Relaxed crystal structures

Na3VS4 (P-421c), relaxed in PBE:
{"group": "P-42_1c", "cell": {"a": 7.041, "c": 7.274}, "sites": [["Na", "4d", 0, 0.5, 0.4126], ["Na", "2a", 0, 0, 0], ["V", "2b", 0, 0, 0.5], ["S", "8e", 0.2945, 0.3518, 0.1694]]}

Rb2CuVS4 (Fddd), relaxed in PBE:
{"group": "Fddd", "origin": 2, "cell": {"a": 5.424, "b": 13.685, "c": 24.059}, "sites": [["Rb", "16g", 0.125, 0.125, 0.4482], ["V", "8a", 0.125, 0.125, 0.125], ["Cu", "8b", 0.125, 0.125, 0.625], ["S", "32h", 0.893, 0.2179, 0.177]]}

Rb2LiVS4 (Fddd), relaxed in PBE:
{"group": "Fddd", "origin": 2, "cell": {"a": 5.862, "b": 13.512, "c": 23.669}, "sites": [["Rb", "16g", 0.125, 0.125, 0.4471], ["Li", "8a", 0.125, 0.125, 0.125], ["V", "8b", 0.125, 0.125, 0.625], ["S", "32h", 0.8403, 0.2175, 0.177]]}

Cs2LiVS4 (Fddd), relaxed in PBE:
{"group": "Fddd", "origin": 2, "cell": {"a": 5.904, "b": 14.12, "c": 24.803}, "sites": [["Cs", "16g", 0.125, 0.125, 0.4482], ["Li", "8a", 0.125, 0.125, 0.125], ["V", "8b", 0.125, 0.125, 0.625], ["S", "32h", 0.8397, 0.2131, 0.1747]]}

Cs2NaVS4 (Fddd), relaxed in PBE:
{"group": "Fddd", "origin": 2, "cell": {"a": 6.603, "b": 14.23, "c": 24.21}, "sites": [["Cs", "16g", 0.125, 0.125, 0.446], ["Na", "8a", 0.125, 0.125, 0.125], ["V", "8b", 0.125, 0.125, 0.625], ["S", "32h", 0.8108, 0.2146, 0.1767]]}

Li3VS4 (P-43m), relaxed in PBE:
{"group": "P-43m", "cell": {"a": 5.965}, "sites": [["Li", "3d", 0.5, 0, 0], ["V", "1a", 0, 0, 0], ["S", "4e", 0.2088, 0.2088, 0.2088]]}

KSrVS4 (P21), relaxed in PBE:
{"group": "P2_1", "cell": {"a": 6.819, "b": 6.768, "c": 8.848, "beta": 106.96}, "sites": [["K", "2a", 0.2787, 0.757, 0.0687], ["Sr", "2a", 0.2313, 0.7426, 0.5482], ["V", "2a", 0.2097, 0.2621, 0.3103], ["S", "2a", 0.0155, 1.0032, 0.2703], ["S", "2a", -0.0026, 0.506, 0.2593], ["S", "2a", 0.3835, 0.2791, 0.5557], ["S", "2a", 0.4075, 0.2623, 0.1599]]}

KBaVS4 (P21/m), relaxed in PBE:
{"group": "P2_1/m", "cell": {"a": 7.037, "b": 6.76, "c": 9.089, "beta": 105.77}, "sites": [["K", "2e", 0.2233, 0.25, 0.4385], ["Ba", "2e", 0.2668, 0.25, 0.9544], ["V", "2e", 0.7015, 0.25, 0.7958], ["S", "2e", 0.8552, 0.25, 0.0374], ["S", "2e", 0.9057, 0.25, 0.6573], ["S", "4f", 0.4916, 0.0026, 0.2509]]}

RbBaVS4 (P21/m), relaxed in PBE:
{"group": "P2_1/m", "cell": {"a": 7.078, "b": 6.827, "c": 9.355, "beta": 106.46}, "sites": [["Rb", "2e", 0.217, 0.25, 0.4342], ["Ba", "2e", 0.2649, 0.25, 0.9549], ["V", "2e", 0.6988, 0.25, 0.804], ["S", "2e", 0.8581, 0.25, 0.0386], ["S", "2e", 0.8983, 0.25, 0.6676], ["S", "4f", 0.4932, 0.0008, 0.2411]]}
